Relaxed structures: Sc2GaP3

In Sc2GaP3, every Ga atom was replaced by Al, In or Tl. Each began in the structure of Sc2GaP3, and the atoms and the lattice relaxed within its symmetry.

Sc2GaP3 (P-6m2), unstable to distortion according to a learned potential, relaxed in r2SCAN (VASP):
{"group": "P-6m2", "cell": {"a": 3.71, "c": 9.351}, "sites": [["Ga", "1f", "2/3", "1/3", 0.5], ["P", "1a", 0, 0, 0], ["P", "2h", "1/3", "2/3", 0.3388], ["Sc", "2i", "2/3", "1/3", 0.1729]]}

Sc2GaP3 (P-6m2), unstable to distortion according to a learned potential, relaxed in PBEsol (VASP):
{"group": "P-6m2", "cell": {"a": 3.675, "c": 9.225}, "sites": [["Ga", "1f", "2/3", "1/3", 0.5], ["P", "1a", 0, 0, 0], ["P", "2h", "1/3", "2/3", 0.3388], ["Sc", "2i", "2/3", "1/3", 0.1739]]}

Sc2GaP3 (P-6m2), unstable to distortion according to a learned potential, relaxed in optB88-vdW (SIESTA):
{"group": "P-6m2", "cell": {"a": 3.739, "c": 9.402}, "sites": [["Ga", "1f", "2/3", "1/3", 0.5], ["P", "1a", 0, 0, 0], ["P", "2h", "1/3", "2/3", 0.334], ["Sc", "2i", "2/3", "1/3", 0.1723]]}

Sc2AlP3 (P-6m2), unstable to distortion according to a learned potential, relaxed in r2SCAN (VASP):
{"group": "P-6m2", "cell": {"a": 3.681, "c": 9.374}, "sites": [["Al", "1f", "2/3", "1/3", 0.5], ["P", "1a", 0, 0, 0], ["P", "2h", "1/3", "2/3", 0.3424], ["Sc", "2i", "2/3", "1/3", 0.1723]]}

Sc2InP3 (P-6m2), unstable to distortion according to a learned potential, relaxed in PBEsol (VASP):
{"group": "P-6m2", "cell": {"a": 3.75, "c": 9.517}, "sites": [["In", "1f", "2/3", "1/3", 0.5], ["P", "1a", 0, 0, 0], ["P", "2h", "1/3", "2/3", 0.3242], ["Sc", "2i", "2/3", "1/3", 0.1671]]}

Sc2TlP3 (P-6m2), unstable to distortion according to a learned potential, relaxed in PBEsol (VASP):
{"group": "P-6m2", "cell": {"a": 3.791, "c": 9.593}, "sites": [["P", "1a", 0, 0, 0], ["P", "2h", "1/3", "2/3", 0.3151], ["Sc", "2i", "2/3", "1/3", 0.1662], ["Tl", "1f", "2/3", "1/3", 0.5]]}

Sc2TlP3 (P-6m2), unstable to distortion according to a learned potential, relaxed in optB88-vdW (SIESTA):
{"group": "P-6m2", "cell": {"a": 3.854, "c": 9.841}, "sites": [["P", "1a", 0, 0, 0], ["P", "2h", "1/3", "2/3", 0.3079], ["Sc", "2i", "2/3", "1/3", 0.1644], ["Tl", "1f", "2/3", "1/3", 0.5]]}

Sc2InP3 (P-6m2), held on the lattice of Sc2GaP3, relaxed in r2SCAN (VASP):
{"group": "P-6m2", "cell": {"a": 3.71, "c": 9.352}, "sites": [["In", "1f", "2/3", "1/3", 0.5], ["P", "1a", 0, 0, 0], ["P", "2h", "1/3", "2/3", 0.3248], ["Sc", "2i", "2/3", "1/3", 0.1669]]}

Sc2InP3 (P-6m2), held on the lattice of Sc2GaP3, relaxed in PBEsol (VASP):
{"group": "P-6m2", "cell": {"a": 3.675, "c": 9.225}, "sites": [["In", "1f", "2/3", "1/3", 0.5], ["P", "1a", 0, 0, 0], ["P", "2h", "1/3", "2/3", 0.3239], ["Sc", "2i", "2/3", "1/3", 0.1674]]}
